Relaxed structures from a DFT study of these cases:
- N on O's site with added H near the interface of amorphous Al2O3 on amorphous InGaZnO4
- N on O's site near the interface of amorphous Al2O3 on amorphous InGaZnO4

They can include metastable forms and reference structures, such as a clean host or a free molecule. Learned potentials proposed many of the starting structures, and made any amorphous part.

A periodic cell (Al52Ga20In20NO157Zn20, charge +2, net moment 1 μB), relaxed in r2SCAN:
270
Lattice="11 0 0 0 11 0 0 0 25.6374" pbc="T T T"
O 7.59 9.414 0.172
O 0.41 10.042 0.246
In 2.535 3.878 0.452
O 5.789 7.113 0.64
Zn 3.476 0.557 0.703
Zn 6.586 10.839 0.845
In 3.695 7.53 1.047
In 9.489 9.297 0.975
O 5.822 3.137 1.127
Ga 5.658 5.215 1.053
O 1.525 7.815 1.143
O 3.816 5.37 1.238
O 9.078 4.072 1.312
In 0.266 6.19 1.262
Zn 10.726 3.066 1.533
O 10.991 1.177 1.627
O 3.424 9.815 1.584
O 2.997 2.195 1.66
Zn 1.542 9.67 1.876
O 0.931 4.427 2.232
O 9.357 6.572 2.205
O 5.747 0.281 2.469
O 8.81 10.581 2.543
Ga 5.998 2.122 2.608
N 9.549 7.837 2.622
O 6.406 5.402 2.842
Zn 8.316 4.899 2.92
Ga 10.359 0.366 3.143
O 4.395 7.675 3.082
O 7.577 1.937 3.483
Ga 2.934 2.06 3.47
O 0.448 9.791 3.48
In 4.312 9.863 3.53
O 1.017 6.743 3.616
O 4.731 2.653 3.887
Ga 1.359 4.874 3.989
O 2.945 0.366 4.112
Zn 5.002 4.692 4.054
Ga 10.771 8.057 4.098
Zn 2.894 7.144 4.219
In 7.456 10.845 4.198
In 6.145 7.297 4.3
O 1.767 3.034 4.463
O 9.299 4.307 4.459
O 6.069 9.362 4.511
O 3.214 5.237 4.558
O 10.344 1.308 4.697
Zn 8.689 2.507 4.865
Zn 1.646 10.244 5.017
O 2.987 8.836 5.112
O 7.981 6.985 5.164
Ga 5.563 2.425 5.646
O 6.218 4.154 5.551
Zn 0.152 2.934 5.694
O 8.781 10.13 5.703
O 6.644 0.997 5.886
O 0.818 4.943 5.857
O 10.787 8.202 5.883
In 8.302 5.121 6.073
O 5.103 6.783 6.107
In 2.735 4.097 6.399
O 3.983 2.311 6.587
In 9.917 0.45 6.847
O 9.398 2.563 6.784
Zn 0.341 6.534 6.809
In 8.745 8.287 6.756
O 0.988 10.741 6.774
In 3.98 8.301 6.917
Zn 2.65 0.919 7.143
O 1.369 2.618 7.253
O 4.232 10.404 7.302
Zn 5.647 5.441 7.455
O 9.489 6.311 7.47
O 1.869 7.6 7.603
In 6.412 10.853 7.669
O 7.011 8.826 7.84
Ga 0.897 9.189 7.833
O 7.415 4.518 7.87
O 3.986 4.508 8.009
O 8.417 0.415 8.368
O 6.012 1.912 8.545
In 8.036 2.592 8.504
O 10.182 8.967 8.496
Ga 4.336 2.732 8.569
In 0.327 3.113 8.978
O 4.223 8.324 9.047
O 3.276 1.186 9.082
Zn 8.555 5.56 9.092
Ga 3.889 10.216 9.199
O 10.907 1.067 9.268
O 5.918 6.132 9.338
O 1.98 9.74 9.313
O 9.478 3.827 9.602
Zn 2.307 7.578 9.586
In 6.31 8.183 9.7
O 5.649 10.457 9.879
Zn 1.589 0.494 10.017
O 1.794 3.954 10.083
Ga 10.023 7.954 10.081
O 8.342 7.119 10.24
In 9.35 0.209 10.372
O 4.558 3.404 10.403
Ga 4.724 5.279 10.416
O 0.511 6.943 10.373
Zn 5.999 1.377 10.527
O 7.916 1.76 10.605
O 3.215 6.387 10.805
Ga 2.92 2.986 11.27
O 9.767 9.389 11.265
O 2.104 1.389 11.607
In 9.139 3.017 11.721
In 1.258 5.375 11.651
O 3.393 9.342 11.808
Zn 7.526 6.379 11.99
Ga 4.231 7.513 11.998
O 5.911 8.479 11.963
O 5.439 5.931 12.08
O 5.151 1.254 12.242
O 10.967 3.688 12.256
Zn 5.017 10.343 12.3
O 10.076 1.021 12.361
O 8.11 4.645 12.44
O 2.839 4.187 12.625
Ga 0.852 1.225 12.923
Ga 9.802 8.958 13.065
O 8.303 7.805 13.238
Ga 2.275 9.115 13.282
O 0.53 8.271 13.393
Zn 4.369 4.886 13.469
O 3.23 7.351 13.505
Ga 5.944 2.015 13.675
O 7.818 2.186 13.71
O 0.578 5.609 13.653
Ga 6.683 8.475 13.788
O 1.466 10.742 13.834
O 5.887 3.815 14.027
O 6.242 10.228 14.048
Al 0.033 3.991 14.068
Al 7.724 4.096 14.072
O 0.742 2.36 14.332
O 9.51 10.025 14.533
Al 0.632 6.997 14.64
In 9.295 1.131 14.811
O 9.397 3.802 14.85
O 7.441 5.607 15.051
O 3.069 9.25 15.079
O 5.719 7.633 15.225
O 4.113 5.706 15.343
Al 3.618 7.526 15.316
O 5.326 1.469 15.371
O 10.182 7.271 15.584
Al 1.88 10.447 15.582
O 1.955 6.782 15.74
Al 6.171 10.943 15.663
O 3.034 3.384 15.768
Al 5.808 5.726 15.846
O 0.647 4.243 16.005
Al 2.43 5.044 16.043
Al 8.629 6.519 16.047
Al 9.801 9.018 15.996
Al 1.364 2.498 16.055
O 7.817 0.319 16.223
O 2.203 0.98 16.28
O 8.168 8.291 16.324
Al 4.573 2.777 16.385
O 0.428 9.685 16.363
O 10.492 1.88 16.527
Al 9.791 3.594 16.68
O 5.716 4.126 16.788
O 5.516 9.773 16.796
Al 6.504 8.248 16.928
O 8.053 2.819 17.231
O 8.928 5.169 17.19
O 3.95 7.678 17.267
O 6.658 6.415 17.373
Al 7.272 4.339 17.612
O 2.703 10.163 17.714
Al 7.878 1.162 17.778
O 2.488 5.208 17.814
Al 4.168 9.323 17.835
O 4.252 1.924 17.889
O 1.517 2.581 18.034
Al 2.598 1.035 18.12
Al 0.962 9.581 18.077
Al 2.724 6.872 18.297
O 10.302 3.532 18.516
O 1.359 7.935 18.548
Al 10.86 1.796 18.621
O 10.19 9.096 18.6
O 6.464 0.538 18.661
Al 1.169 4.295 18.653
O 6.764 8.52 18.707
O 0.842 0.217 18.826
O 9.29 0.831 18.779
O 0.137 5.726 19.008
Al 7.22 6.812 19.136
O 7.474 4.716 19.333
Al 9.458 5.045 19.269
Al 10.701 7.444 19.304
Al 5.057 1.488 19.423
O 8.949 6.826 19.353
O 4.564 9.345 19.62
Al 9.475 10.315 19.661
Al 6.386 9.971 19.787
O 3.34 0.85 19.875
O 3.503 6.73 19.889
O 1.975 4.208 20.294
O 5.971 6.393 20.332
O 0.446 1.94 20.448
O 5.916 2.803 20.39
O 7.991 10.163 20.524
Al 0.959 0.22 20.713
Al 6.122 4.627 20.721
Al 4.856 7.763 20.698
O 2.03 9.756 20.835
O 5.564 0.328 20.909
O 9.72 4.722 21.043
Al 2.996 5.469 21.008
O 0.094 7.491 21.035
Al 3.726 10.415 20.955
O 10.428 10.401 21.097
Al 1.367 3.001 21.445
O 6.215 8.749 21.461
O 4.409 4.575 21.639
Al 6.494 1.674 21.695
Al 0.135 5.779 21.825
Al 1.668 8.173 21.758
O 3.647 8.304 21.961
O 1.915 6.328 22.084
Al 7.645 9.502 22.115
O 8.191 2.137 22.163
Al 8.741 3.883 22.233
O 7.158 4.736 22.236
O 2.757 2.407 22.419
O 1.009 0.465 22.545
O 0.623 4.053 22.59
O 3.857 10.887 22.792
Al 4.159 3.342 22.889
Al 10.65 10.216 22.859
O 9.115 9.021 22.987
O 5.589 2.282 23.112
O 7.084 10.988 23.104
Al 2.48 0.874 23.3
O 10.262 6.036 23.34
O 0.808 8.865 23.292
O 5.114 6.484 23.545
Al 6.63 5.732 23.612
Al 4.178 7.917 23.581
Al 8.386 1.182 23.705
Al 5.359 10.766 23.725
Al 9.451 7.465 23.829
O 9.257 3.769 23.954
O 9.928 0.429 24.154
Al 0.009 4.263 24.202
O 7.718 7.065 24.151
O 5.426 9.074 24.239
O 4.055 3.399 24.661
O 2.898 8.077 24.747
O 2.115 0.775 24.98
Al 5.644 2.511 25.026
O 6.651 4.632 25.04
Al 1.127 8.467 25.027
O 7.514 1.941 25.069
Al 6.63 8.101 25.129
O 0.367 2.757 25.249
O 5.199 0.704 25.254
O 1.087 5.223 25.255
Al 0.362 0.914 25.44
O 10.345 7.746 25.352
Ga 8.189 3.642 25.46

A periodic cell (Al52Ga20In20NO157Zn20, charge +2, net moment 1 μB), relaxed in r2SCAN:
270
Lattice="11 0 0 0 11 0 0 0 25.6374" pbc="T T T"
O 7.567 9.466 0.144
O 0.409 10.069 0.278
In 2.513 3.936 0.451
O 5.794 7.128 0.645
Zn 3.435 0.572 0.692
Zn 6.588 10.896 0.838
In 9.475 9.288 0.9
O 5.766 3.147 1.122
Ga 5.665 5.236 1.072
In 3.681 7.529 1.051
O 1.526 7.816 1.125
O 3.822 5.386 1.246
O 9.126 4.255 1.274
In 0.141 6.24 1.292
Zn 10.728 3.116 1.529
O 10.954 1.218 1.647
O 2.962 2.218 1.637
O 3.459 9.836 1.593
Zn 1.56 9.637 1.879
N 9.582 7.5 2.12
O 0.918 4.481 2.232
O 5.933 0.255 2.587
Ga 6.004 2.121 2.595
O 8.837 10.535 2.562
O 6.433 5.366 2.868
Zn 8.161 4.32 2.998
O 4.442 7.665 3.083
Ga 10.374 0.359 3.153
O 7.663 2.382 3.258
Ga 2.908 2.07 3.444
O 9.342 7.645 3.421
O 0.469 9.773 3.507
In 4.345 9.83 3.54
O 1.139 6.786 3.666
O 4.721 2.614 3.866
O 2.977 0.362 4.05
Ga 1.389 4.89 3.969
Zn 5.024 4.644 4.058
In 7.528 10.623 4.197
Zn 3.025 7.099 4.306
In 6.185 7.215 4.323
Ga 10.972 8.06 4.251
O 1.71 3.008 4.432
O 3.234 5.162 4.533
O 9.343 4.142 4.562
O 6.057 9.283 4.601
O 10.232 1.244 4.733
Zn 8.483 2.31 4.998
Zn 1.716 10.295 5.012
O 3.009 8.845 5.132
O 7.845 6.902 5.466
Ga 5.514 2.385 5.629
Zn 10.998 3.014 5.585
O 6.21 4.094 5.58
O 6.776 1.055 5.71
O 0.825 4.962 5.824
O 8.731 10.085 5.848
O 10.852 8.218 6.035
In 8.382 5.033 6.144
O 5.001 6.721 6.066
In 2.696 4.046 6.369
O 3.935 2.232 6.543
O 9.354 2.526 6.847
O 1.001 10.722 6.756
In 9.95 0.441 6.917
Zn 0.4 6.471 6.91
In 8.765 8.22 6.877
In 4.024 8.295 6.937
Zn 2.515 0.975 7.168
O 1.266 2.622 7.188
O 4.378 10.386 7.285
Zn 5.642 5.414 7.424
O 9.569 6.236 7.55
O 1.924 7.547 7.629
In 6.493 10.824 7.576
Ga 0.887 9.111 7.755
O 7.408 4.505 7.914
O 7.023 8.811 7.918
O 3.98 4.446 7.95
O 8.403 0.391 8.398
O 6.008 1.855 8.45
In 8.015 2.579 8.548
Ga 4.341 2.695 8.523
O 10.197 8.951 8.535
O 3.247 1.178 9.038
In 0.31 3.09 8.969
Zn 8.554 5.531 9.145
O 4.237 8.338 9.063
O 10.892 1.028 9.226
O 1.999 9.73 9.231
Ga 3.918 10.239 9.152
O 5.887 6.12 9.318
O 9.478 3.798 9.637
Zn 2.326 7.617 9.618
In 6.293 8.162 9.743
Zn 1.565 0.427 10.006
O 5.589 10.478 10
O 1.797 3.915 10.062
Ga 10.033 7.936 10.117
O 8.345 7.099 10.268
In 9.335 0.196 10.384
O 4.579 3.363 10.358
Ga 4.729 5.252 10.419
O 0.53 6.942 10.399
Zn 5.972 1.397 10.523
O 7.886 1.755 10.619
O 3.216 6.361 10.8
Ga 2.935 2.941 11.237
O 9.758 9.38 11.284
O 2.081 1.359 11.571
In 1.277 5.347 11.641
In 9.132 3.004 11.739
O 3.362 9.302 11.796
Zn 7.521 6.374 12.023
Ga 4.214 7.484 12.01
O 5.895 8.45 11.974
O 5.434 5.904 12.081
O 5.108 1.272 12.248
Zn 5.006 10.342 12.18
O 10.079 1.021 12.325
O 10.963 3.693 12.258
O 8.1 4.634 12.448
O 2.865 4.147 12.587
Ga 0.849 1.222 12.914
Ga 9.794 8.953 13.084
O 8.288 7.808 13.256
Ga 2.269 9.108 13.283
O 0.522 8.268 13.4
Zn 4.363 4.858 13.479
O 3.216 7.333 13.516
Ga 5.935 1.996 13.676
O 7.817 2.174 13.716
O 0.625 5.595 13.658
Ga 6.665 8.493 13.79
O 1.461 10.741 13.828
O 5.885 3.797 14.038
O 6.242 10.246 14.035
Al 0.034 3.992 14.067
Al 7.714 4.087 14.081
O 0.736 2.356 14.325
O 9.511 10.03 14.545
Al 0.639 6.99 14.64
In 9.284 1.129 14.837
O 9.394 3.808 14.848
O 7.432 5.605 15.052
O 3.064 9.249 15.075
O 5.713 7.638 15.228
O 4.109 5.705 15.343
Al 3.613 7.527 15.321
O 5.322 1.469 15.38
O 10.182 7.268 15.576
Al 1.88 10.45 15.576
Al 6.165 10.943 15.657
O 3.03 3.388 15.761
O 1.951 6.788 15.757
Al 5.801 5.734 15.852
O 0.642 4.244 16.002
Al 2.426 5.047 16.045
Al 8.626 6.521 16.038
Al 9.805 9.015 16.006
Al 1.363 2.501 16.051
O 7.808 0.319 16.232
O 2.201 0.985 16.276
O 8.17 8.29 16.327
Al 4.571 2.783 16.384
O 0.432 9.687 16.361
O 10.49 1.887 16.526
Al 9.791 3.604 16.676
O 5.71 4.134 16.794
O 5.514 9.776 16.794
Al 6.505 8.255 16.929
O 8.048 2.827 17.225
O 8.923 5.177 17.189
O 3.947 7.683 17.268
O 6.652 6.423 17.376
Al 7.268 4.347 17.612
O 2.703 10.172 17.712
Al 7.866 1.173 17.781
O 2.488 5.211 17.816
Al 4.166 9.329 17.833
O 4.245 1.939 17.892
O 1.515 2.59 18.027
Al 2.595 1.044 18.117
Al 0.963 9.591 18.075
Al 2.717 6.879 18.293
O 10.299 3.542 18.507
O 1.356 7.946 18.549
Al 10.855 1.806 18.613
O 10.183 9.106 18.589
O 6.452 0.553 18.663
Al 1.165 4.302 18.652
O 6.767 8.532 18.708
O 0.839 0.229 18.816
O 9.285 0.843 18.771
O 0.133 5.738 18.997
Al 7.218 6.822 19.136
O 7.471 4.724 19.333
Al 9.455 5.052 19.261
Al 10.696 7.454 19.3
Al 5.048 1.503 19.428
O 8.947 6.833 19.355
O 4.563 9.358 19.615
Al 9.47 10.326 19.653
Al 6.38 9.986 19.783
O 3.332 0.863 19.876
O 3.499 6.743 19.887
O 1.961 4.227 20.299
O 5.969 6.405 20.332
O 0.441 1.958 20.434
O 5.91 2.815 20.401
O 7.984 10.195 20.519
Al 0.96 0.238 20.699
Al 6.119 4.64 20.724
Al 4.855 7.777 20.692
O 2.03 9.775 20.827
O 5.554 0.341 20.914
O 9.729 4.714 21.029
Al 2.992 5.485 21.008
O 0.092 7.502 21.03
Al 3.726 10.428 20.958
O 10.431 10.415 21.081
Al 1.356 3.012 21.447
O 6.215 8.767 21.454
O 4.405 4.592 21.637
Al 6.488 1.684 21.707
Al 1.667 8.195 21.75
Al 0.138 5.784 21.813
O 3.648 8.326 21.952
O 1.913 6.347 22.086
Al 7.632 9.537 22.109
O 8.185 2.158 22.17
Al 8.741 3.904 22.231
O 7.159 4.758 22.239
O 2.756 2.419 22.408
O 0.994 0.502 22.529
O 0.629 4.067 22.602
Al 10.65 10.24 22.845
O 3.85 10.907 22.801
Al 4.148 3.36 22.886
O 9.109 9.049 22.956
O 7.072 0.023 23.108
O 5.58 2.301 23.125
Al 2.466 0.891 23.292
O 10.222 6.031 23.302
O 0.834 8.912 23.27
O 5.112 6.505 23.544
Al 6.627 5.752 23.616
Al 4.178 7.938 23.574
Al 8.384 1.216 23.72
Al 5.349 10.792 23.739
Al 9.441 7.484 23.771
O 9.256 3.769 23.952
O 7.715 7.09 24.15
O 9.922 0.442 24.161
Al 10.998 4.289 24.207
O 5.42 9.096 24.234
O 4.03 3.43 24.654
O 2.902 8.093 24.741
O 2.091 0.785 24.969
Al 5.627 2.552 25.029
O 6.644 4.645 25.045
Al 1.128 8.471 25.007
O 7.519 1.973 25.099
Al 6.622 8.125 25.128
O 10.374 7.804 25.234
O 5.192 0.73 25.278
O 0.355 2.775 25.259
O 1.027 5.264 25.288
Al 0.348 0.931 25.454
Ga 8.203 3.687 25.466

A periodic cell (Al52Ga20In20NO157Zn20, charge +1), relaxed in r2SCAN:
270
Lattice="11 0 0 0 11 0 0 0 25.6374" pbc="T T T"
O 7.537 9.547 0.013
O 0.35 10.023 0.23
In 2.49 3.913 0.497
O 5.72 7.13 0.587
Zn 3.453 0.565 0.721
Zn 6.683 10.989 0.842
In 9.384 9.255 0.9
In 3.63 7.519 1.043
O 5.78 3.172 1.126
Ga 5.653 5.251 1.069
O 1.482 7.781 1.125
O 9.095 4.207 1.307
O 3.808 5.371 1.268
In 0.116 6.202 1.32
Zn 10.704 3.091 1.526
O 10.968 1.191 1.594
O 3.352 9.818 1.583
O 2.981 2.203 1.695
Zn 1.476 9.62 1.853
O 8.523 7.781 2.103
O 0.952 4.402 2.241
O 5.68 0.286 2.437
O 8.696 10.651 2.378
Ga 5.881 2.136 2.592
N 9.584 6.955 2.669
O 6.442 5.441 2.84
Zn 8.487 5.296 2.914
Ga 10.294 0.281 3.023
O 4.382 7.686 3.052
O 0.278 9.659 3.396
O 7.471 1.93 3.454
Ga 2.838 2.033 3.502
In 4.225 9.866 3.522
O 1.141 6.7 3.683
O 4.659 2.629 3.917
Ga 1.405 4.853 3.997
Ga 10.672 7.821 3.98
O 2.789 0.323 4.107
Zn 5.056 4.691 4.055
In 7.359 10.846 4.09
In 6.189 7.337 4.166
Zn 2.976 7.088 4.261
O 9.396 4.407 4.424
O 10.309 1.295 4.532
Zn 8.794 2.621 4.524
O 1.708 3.02 4.537
O 5.985 9.378 4.519
O 3.265 5.165 4.586
Zn 1.492 10.098 4.969
O 2.944 8.824 5.096
O 7.903 6.922 5.204
O 8.705 10.058 5.522
Ga 5.55 2.41 5.632
O 6.235 4.125 5.551
O 6.588 0.954 5.839
Zn 0.114 3.08 5.801
O 10.707 8.177 5.766
O 0.881 4.986 5.922
O 5.092 6.815 6.049
In 8.314 5.06 6.066
In 2.756 4.091 6.446
In 9.841 0.478 6.481
O 3.993 2.304 6.635
O 9.353 2.613 6.609
In 8.711 8.259 6.663
O 0.905 10.758 6.743
Zn 0.341 6.603 6.781
In 3.973 8.33 6.87
Zn 2.592 0.954 7.163
O 1.344 2.621 7.326
O 4.2 10.431 7.27
Zn 5.66 5.481 7.4
O 9.49 6.338 7.469
O 1.808 7.71 7.612
In 6.398 10.846 7.598
O 7.417 4.513 7.869
O 7.086 8.864 7.859
Ga 0.879 9.304 7.924
O 4.044 4.511 8.031
O 8.496 0.445 8.123
In 8.094 2.577 8.419
O 6.08 1.891 8.56
Ga 4.402 2.727 8.592
O 10.168 9.071 8.626
O 4.231 8.352 9.003
O 3.312 1.193 9.125
In 0.381 3.083 9.123
Zn 8.579 5.538 9.078
Ga 3.917 10.251 9.159
O 5.945 6.171 9.297
O 2.009 9.784 9.36
O 0.007 1.098 9.602
O 9.468 3.765 9.565
Zn 2.347 7.606 9.557
In 6.32 8.2 9.692
O 5.702 10.438 9.802
In 9.375 10.93 9.981
O 1.912 3.958 10.094
Ga 10.055 7.906 10.142
Zn 1.7 0.468 10.23
O 8.383 7.083 10.257
O 4.646 3.423 10.41
Ga 4.773 5.3 10.388
O 0.569 6.939 10.376
Zn 6.123 1.287 10.523
O 8.067 1.506 10.548
O 3.272 6.432 10.784
Ga 3.028 2.996 11.302
O 9.818 9.385 11.3
In 1.358 5.397 11.638
In 9.155 2.817 11.729
O 2.217 1.428 11.765
O 5.921 8.529 11.945
O 3.395 9.379 11.858
Zn 7.581 6.298 11.986
Ga 4.265 7.546 11.998
O 10.958 3.723 12.095
O 5.5 5.963 12.052
O 5.224 1.265 12.219
O 8.151 4.537 12.39
Zn 5.009 10.366 12.38
O 2.927 4.252 12.601
O 10.152 1.131 12.794
Ga 0.974 1.288 13.109
Ga 9.825 8.936 13.096
O 8.32 7.766 13.209
Ga 2.295 9.121 13.34
O 0.567 8.252 13.417
Zn 4.421 4.96 13.48
O 3.284 7.341 13.513
Ga 5.948 2.051 13.684
O 0.637 5.578 13.662
O 7.81 2.194 13.756
Ga 6.713 8.46 13.768
Al 10.995 3.982 13.859
O 1.512 10.749 13.939
O 5.909 3.849 14.023
O 6.257 10.215 14.048
Al 7.772 4.079 14.058
O 1.009 2.633 14.336
O 9.501 9.933 14.581
Al 0.665 6.964 14.66
In 9.306 1.057 14.802
O 9.487 3.864 14.818
O 7.478 5.596 15.032
O 3.117 9.236 15.104
O 5.757 7.633 15.214
Al 3.671 7.519 15.333
O 5.326 1.463 15.366
O 4.161 5.711 15.374
O 10.217 7.224 15.604
O 1.997 6.771 15.747
Al 1.948 10.43 15.685
Al 6.182 10.938 15.659
O 3.074 3.411 15.85
Al 5.857 5.694 15.854
Al 9.837 8.968 16.045
Al 1.395 2.541 16.107
Al 2.494 5.062 16.12
Al 8.656 6.482 16.059
O 7.826 0.281 16.223
O 2.231 1.009 16.303
O 10.535 1.882 16.417
Al 4.597 2.759 16.42
O 0.702 4.272 16.402
O 8.203 8.244 16.357
O 0.46 9.658 16.392
Al 9.855 3.584 16.673
O 5.758 4.095 16.791
O 5.534 9.768 16.792
Al 6.526 8.238 16.926
O 8.081 2.769 17.196
O 8.918 5.125 17.192
O 3.982 7.687 17.284
O 6.66 6.41 17.368
Al 7.305 4.269 17.625
O 2.712 10.155 17.682
Al 7.901 1.129 17.774
Al 4.195 9.332 17.844
O 4.277 1.902 17.916
O 2.605 5.233 17.882
O 1.526 2.537 18.11
Al 0.97 9.567 18.11
Al 2.611 1.034 18.153
Al 2.769 6.897 18.337
O 10.261 3.475 18.544
Al 1.137 4.324 18.491
O 1.379 7.927 18.566
O 10.187 9.069 18.59
O 6.484 0.522 18.667
Al 10.884 1.791 18.715
O 6.777 8.515 18.707
O 9.323 0.796 18.761
O 0.857 0.193 18.861
O 0.092 5.726 18.89
Al 7.214 6.797 19.128
O 7.471 4.681 19.335
Al 9.454 5.016 19.267
Al 10.694 7.412 19.284
O 8.936 6.802 19.366
Al 5.074 1.46 19.451
O 4.573 9.339 19.622
Al 9.481 10.287 19.665
Al 6.394 9.958 19.794
O 3.351 0.816 19.89
O 3.502 6.763 19.939
O 1.869 4.267 20.27
O 5.966 6.377 20.319
O 5.92 2.783 20.407
O 0.427 1.908 20.505
O 7.997 10.173 20.533
Al 0.963 0.194 20.748
Al 6.109 4.611 20.722
Al 4.869 7.752 20.729
O 2.023 9.734 20.832
O 5.572 0.314 20.919
O 9.734 4.701 21.038
Al 2.962 5.464 20.992
O 0.112 7.444 21.006
Al 3.726 10.377 20.988
O 10.432 10.367 21.101
Al 1.338 3.039 21.43
O 6.232 8.74 21.454
O 4.374 4.549 21.596
Al 6.482 1.665 21.734
Al 0.142 5.763 21.838
Al 1.659 8.162 21.759
O 3.657 8.364 21.963
O 1.929 6.332 22.118
Al 7.627 9.53 22.127
O 8.178 2.156 22.186
Al 8.731 3.905 22.247
O 7.148 4.755 22.235
O 2.723 2.417 22.404
O 1.007 0.42 22.571
O 0.617 4.064 22.622
O 3.852 10.922 22.804
Al 4.119 3.36 22.889
Al 10.632 10.2 22.871
O 9.092 9.03 22.984
O 7.048 0.03 23.101
O 5.572 2.336 23.125
Al 2.464 0.893 23.313
O 10.207 6.036 23.31
O 0.777 8.832 23.281
O 5.064 6.461 23.455
Al 6.595 5.75 23.608
Al 4.147 7.902 23.58
Al 8.37 1.21 23.731
Al 9.403 7.463 23.809
Al 5.332 10.768 23.765
O 9.23 3.774 23.975
O 9.907 0.439 24.143
O 7.668 7.09 24.149
Al 10.983 4.264 24.231
O 5.379 9.066 24.221
O 3.994 3.423 24.662
O 2.858 8.053 24.731
O 2.094 0.777 24.991
Al 5.598 2.555 25.026
O 6.62 4.645 25.037
Al 1.081 8.422 25.021
O 7.504 1.956 25.118
Al 6.606 8.152 25.144
O 0.346 2.756 25.247
O 5.171 0.746 25.26
O 1.004 5.248 25.308
O 10.299 7.743 25.318
Al 0.337 0.905 25.431
Ga 8.169 3.681 25.496
